Relaxed crystal structures

LuMnF6 (C2/c), relaxed in r2SCAN+U:
{"group": "I2/a", "cell": {"a": 7.494, "b": 10.885, "c": 8.016, "beta": 92.12}, "sites": [["Mn", "4a", 0, 0, 0], ["Lu", "4d", 0.25, 0.25, 0.25], ["F", "4e", 0.25, -0.048, 0], ["F", "4e", 0.25, 0.3167, 0], ["F", "8f", 0.0541, 0.116, 0.1616], ["F", "8f", 0.0526, 0.125, -0.1772]]}

MnScF6 (C2/c), relaxed in r2SCAN+U:
{"group": "I2/a", "cell": {"a": 7.38, "b": 10.616, "c": 7.628, "beta": 92.15}, "sites": [["Mn", "4a", 0, 0, 0], ["Sc", "4d", 0.25, 0.25, 0.25], ["F", "4e", 0.25, -0.0543, 0], ["F", "4e", 0.25, 0.3118, 0], ["F", "8f", 0.0591, 0.1178, 0.1699], ["F", "8f", 0.0596, 0.1281, -0.1868]]}

MnUF6 (Fm-3m), relaxed in r2SCAN+U:
{"group": "Fm-3m", "cell": {"a": 8.585}, "sites": [["Mn", "4a", 0, 0, 0], ["U", "4b", 0.5, 0.5, 0.5], ["F", "24e", 0.2452, 0, 0]]}

MnPaF6 (Fm-3m), relaxed in r2SCAN+U:
{"group": "Fm-3m", "cell": {"a": 8.624}, "sites": [["Mn", "4a", 0, 0, 0], ["Pa", "4b", 0.5, 0.5, 0.5], ["F", "24e", 0.2447, 0, 0]]}

MnUF6 (R-3), relaxed in r2SCAN:
{"group": "R-3", "cell": {"a": 5.867, "c": 14.787}, "sites": [["Mn", "3a", 0, 0, 0], ["U", "3b", 0, 0, 0.5], ["F", "18f", 0.2383, -0.0858, 0.0819]]}
